Relaxed structures: Pm-3m HoRh(110) on F-43m AlP(110)

4 cells of HoRh(110) on 3 of AlP(110), with [001] along [1-1-2]; the film is strained by −0.8% and −0.8% in the plane and +1.1% along its normal. The learned potential PET-MAD placed the film on the substrate, for up to three pairs of terminations. DFT then relaxed up to 6 Å on each side of the interface, with the rest of the substrate held and the rest of the film rigid, and the same atoms of each slab alone.

The strained slab of Pm-3m HoRh(110) alone (20 Ho and 20 Rh atoms), relaxed in r2SCAN+rVV10:
40
Lattice="3.8633 5.4636 0 -7.7267 5.4636 0 0 0 23.04" pbc="T T F"
Ho -1.782 2.237 6.646
Ho -5.645 4.969 6.646
Ho 0.15 4.969 6.646
Ho -3.713 7.701 6.646
Rh 1.117 2.236 6.926
Rh -2.746 4.968 6.926
Rh 3.049 4.968 6.926
Rh -0.815 7.699 6.926
Ho 0.149 0.871 9.119
Ho -3.714 3.603 9.119
Rh -0.816 3.602 9.074
Ho 2.081 3.603 9.119
Rh -4.68 6.334 9.074
Ho -1.782 6.334 9.119
Rh 1.115 6.334 9.074
Rh -2.748 9.066 9.074
Ho -1.782 2.236 11.518
Rh 1.115 2.236 11.518
Ho -5.646 4.968 11.518
Rh -2.748 4.968 11.518
Ho 0.15 4.968 11.518
Rh 3.047 4.968 11.518
Ho -3.714 7.7 11.518
Rh -0.816 7.7 11.518
Ho 0.151 0.872 13.952
Ho -3.712 3.604 13.952
Rh -0.815 3.601 14.038
Ho 2.083 3.604 13.952
Rh -4.678 6.333 14.038
Ho -1.78 6.336 13.952
Rh 1.117 6.333 14.038
Rh -2.746 9.065 14.038
Rh 1.12 2.235 16.194
Rh -2.744 4.967 16.194
Rh 3.051 4.967 16.194
Rh -0.812 7.699 16.194
Ho -1.781 2.24 16.473
Ho -5.645 4.972 16.473
Ho 0.15 4.972 16.473
Ho -3.713 7.704 16.473
